Relaxed structures: ZnAlBS4

In ZnAlBS4, every S atom was replaced by O, Se or Te. Each began in the structure of ZnAlBS4, and the atoms and the lattice relaxed within its symmetry.

ZnAlBS4 (I-4), relaxed in LDA+U (VASP):
{"group": "I-4", "cell": {"a": 5.225, "c": 9.041}, "sites": [["Al", "2b", 0, 0, 0.5], ["B", "2d", 0, 0.5, 0.75], ["S", "8g", 0.2224, 0.2769, 0.6414], ["Zn", "2a", 0, 0, 0]]}

ZnAlBS4 (I-4), relaxed in OFR2 (VASP):
{"group": "I-4", "cell": {"a": 5.302, "c": 9.165}, "sites": [["Al", "2b", 0, 0, 0.5], ["B", "2d", 0, 0.5, 0.75], ["S", "8g", 0.2171, 0.2737, 0.6417], ["Zn", "2a", 0, 0, 0]]}

ZnAlBS4 (I-4), relaxed in B1WC (VASP):
{"group": "I-4", "cell": {"a": 5.307, "c": 9.074}, "sites": [["Al", "2b", 0, 0, 0.5], ["B", "2d", 0, 0.5, 0.75], ["S", "8g", 0.2149, 0.2755, 0.6418], ["Zn", "2a", 0, 0, 0]]}

ZnAlBS4 (I-4), relaxed in HSE06 (VASP):
{"group": "I-4", "cell": {"a": 5.366, "c": 9.136}, "sites": [["Al", "2b", 0, 0, 0.5], ["B", "2d", 0, 0.5, 0.75], ["S", "8g", 0.2102, 0.2768, 0.6406], ["Zn", "2a", 0, 0, 0]]}

ZnAlBS4 (I-4), relaxed in LDA (CP2K):
{"group": "I-4", "cell": {"a": 5.228, "c": 9.106}, "sites": [["Al", "2b", 0, 0, 0.5], ["B", "2d", 0, 0.5, 0.75], ["S", "8g", 0.2197, 0.2726, 0.643], ["Zn", "2a", 0, 0, 0]]}

ZnAlBO4 (I-4), relaxed in PBEsol (our DFT code):
{"group": "I-4", "cell": {"a": 4.5, "c": 6.994}, "sites": [["Al", "2b", 0, 0, 0.5], ["B", "2d", 0, 0.5, 0.75], ["O", "8g", 0.1722, 0.2903, 0.6315], ["Zn", "2a", 0, 0, 0]]}

ZnAlBO4 (I-4), relaxed in LDA+U (VASP):
{"group": "I-4", "cell": {"a": 4.402, "c": 6.871}, "sites": [["Al", "2b", 0, 0, 0.5], ["B", "2d", 0, 0.5, 0.75], ["O", "8g", 0.183, 0.2945, 0.6296], ["Zn", "2a", 0, 0, 0]]}

ZnAlBO4 (I-4), relaxed in OFR2 (VASP):
{"group": "I-4", "cell": {"a": 4.501, "c": 7.02}, "sites": [["Al", "2b", 0, 0, 0.5], ["B", "2d", 0, 0.5, 0.75], ["O", "8g", 0.1728, 0.2888, 0.6314], ["Zn", "2a", 0, 0, 0]]}

ZnAlBO4 (I-4), relaxed in B1WC (VASP):
{"group": "I-4", "cell": {"a": 4.486, "c": 6.961}, "sites": [["Al", "2b", 0, 0, 0.5], ["B", "2d", 0, 0.5, 0.75], ["O", "8g", 0.1708, 0.29, 0.6311], ["Zn", "2a", 0, 0, 0]]}

ZnAlBO4 (I-4), relaxed in HSE06 (VASP):
{"group": "I-4", "cell": {"a": 4.509, "c": 7.008}, "sites": [["Al", "2b", 0, 0, 0.5], ["B", "2d", 0, 0.5, 0.75], ["O", "8g", 0.1681, 0.2898, 0.631], ["Zn", "2a", 0, 0, 0]]}

ZnAlBSe4 (I-4), relaxed in PBEsol (our DFT code):
{"group": "I-4", "cell": {"a": 5.55, "c": 9.766}, "sites": [["Al", "2b", 0, 0, 0.5], ["B", "2d", 0, 0.5, 0.75], ["Se", "8g", 0.2262, 0.2688, 0.6448], ["Zn", "2a", 0, 0, 0]]}

ZnAlBSe4 (I-4), relaxed in LDA+U (VASP):
{"group": "I-4", "cell": {"a": 5.471, "c": 9.699}, "sites": [["Al", "2b", 0, 0, 0.5], ["B", "2d", 0, 0.5, 0.75], ["Se", "8g", 0.2299, 0.7308, 0.8562], ["Zn", "2a", 0, 0, 0]]}

ZnAlBSe4 (I-4), relaxed in OFR2 (VASP):
{"group": "I-4", "cell": {"a": 5.547, "c": 9.813}, "sites": [["Al", "2b", 0, 0, 0.5], ["B", "2d", 0, 0.5, 0.75], ["Se", "8g", 0.226, 0.2679, 0.6435], ["Zn", "2a", 0, 0, 0]]}

ZnAlBSe4 (I-4), relaxed in B1WC (VASP):
{"group": "I-4", "cell": {"a": 5.549, "c": 9.719}, "sites": [["Al", "2b", 0, 0, 0.5], ["B", "2d", 0, 0.5, 0.75], ["Se", "8g", 0.224, 0.2693, 0.644], ["Zn", "2a", 0, 0, 0]]}

ZnAlBSe4 (I-4), relaxed in HSE06 (VASP):
{"group": "I-4", "cell": {"a": 5.616, "c": 9.785}, "sites": [["Al", "2b", 0, 0, 0.5], ["B", "2d", 0, 0.5, 0.75], ["Se", "8g", 0.219, 0.2711, 0.6427], ["Zn", "2a", 0, 0, 0]]}

ZnAlBTe4 (I-4), relaxed in PBEsol (our DFT code):
{"group": "I-4", "cell": {"a": 5.977, "c": 10.773}, "sites": [["Al", "2b", 0, 0, 0.5], ["B", "2d", 0, 0.5, 0.75], ["Te", "8g", 0.234, 0.7345, 0.8549], ["Zn", "2a", 0, 0, 0]]}

ZnAlBTe4 (I-4), relaxed in LDA+U (VASP):
{"group": "I-4", "cell": {"a": 5.905, "c": 10.728}, "sites": [["Al", "2b", 0, 0, 0.5], ["B", "2d", 0, 0.5, 0.75], ["Te", "8g", 0.2331, 0.7381, 0.8558], ["Zn", "2a", 0, 0, 0]]}

ZnAlBTe4 (I-4), relaxed in OFR2 (VASP):
{"group": "I-4", "cell": {"a": 5.977, "c": 10.835}, "sites": [["Al", "2b", 0, 0, 0.5], ["B", "2d", 0, 0.5, 0.75], ["Te", "8g", 0.2344, 0.2655, 0.6436], ["Zn", "2a", 0, 0, 0]]}

ZnAlBTe4 (I-4), relaxed in B1WC (VASP):
{"group": "I-4", "cell": {"a": 5.974, "c": 10.732}, "sites": [["Al", "2b", 0, 0, 0.5], ["B", "2d", 0, 0.5, 0.75], ["Te", "8g", 0.2326, 0.2665, 0.6444], ["Zn", "2a", 0, 0, 0]]}

ZnAlBTe4 (I-4), relaxed in HSE06 (VASP):
{"group": "I-4", "cell": {"a": 6.056, "c": 10.822}, "sites": [["Al", "2b", 0, 0, 0.5], ["B", "2d", 0, 0.5, 0.75], ["Te", "8g", 0.2274, 0.2684, 0.6433], ["Zn", "2a", 0, 0, 0]]}

ZnAlBTe4 (I-4), relaxed in LDA (CP2K):
{"group": "I-4", "cell": {"a": 5.907, "c": 10.815}, "sites": [["Al", "2b", 0, 0, 0.5], ["B", "2d", 0, 0.5, 0.75], ["Te", "8g", 0.2361, 0.2637, 0.6445], ["Zn", "2a", 0, 0, 0]]}

ZnAlBSe4 (I-4), held on the lattice of ZnAlBS4, relaxed in r2SCAN (our DFT code):
{"group": "I-4", "cell": {"a": 5.35, "c": 9.161}, "sites": [["Al", "2b", 0, 0, 0.5], ["B", "2d", 0, 0.5, 0.75], ["Se", "8g", 0.236, 0.2598, 0.6483], ["Zn", "2a", 0, 0, 0]]}

ZnAlBSe4 (I-4), held on the lattice of ZnAlBS4, relaxed in PBEsol (our DFT code):
{"group": "I-4", "cell": {"a": 5.311, "c": 9.108}, "sites": [["Al", "2b", 0, 0, 0.5], ["B", "2d", 0, 0.5, 0.75], ["Se", "8g", 0.2405, 0.2575, 0.6513], ["Zn", "2a", 0, 0, 0]]}

ZnAlBSe4 (I-4), held on the lattice of ZnAlBS4, relaxed in LDA+U (VASP):
{"group": "I-4", "cell": {"a": 5.225, "c": 9.041}, "sites": [["Al", "2b", 0, 0, 0.5], ["B", "2d", 0, 0.5, 0.75], ["Se", "8g", 0.2416, 0.7455, 0.8498], ["Zn", "2a", 0, 0, 0]]}

ZnAlBSe4 (I-4), held on the lattice of ZnAlBS4, relaxed in OFR2 (VASP):
{"group": "I-4", "cell": {"a": 5.302, "c": 9.164}, "sites": [["Al", "2b", 0, 0, 0.5], ["B", "2d", 0, 0.5, 0.75], ["Se", "8g", 0.2402, 0.2567, 0.6498], ["Zn", "2a", 0, 0, 0]]}

ZnAlBSe4 (I-4), held on the lattice of ZnAlBS4, relaxed in B1WC (VASP):
{"group": "I-4", "cell": {"a": 5.307, "c": 9.073}, "sites": [["Al", "2b", 0, 0, 0.5], ["B", "2d", 0, 0.5, 0.75], ["Se", "8g", 0.2385, 0.2579, 0.6505], ["Zn", "2a", 0, 0, 0]]}

ZnAlBSe4 (I-4), held on the lattice of ZnAlBS4, relaxed in HSE06 (VASP):
{"group": "I-4", "cell": {"a": 5.366, "c": 9.136}, "sites": [["Al", "2b", 0, 0, 0.5], ["B", "2d", 0, 0.5, 0.75], ["Se", "8g", 0.2339, 0.26, 0.6492], ["Zn", "2a", 0, 0, 0]]}
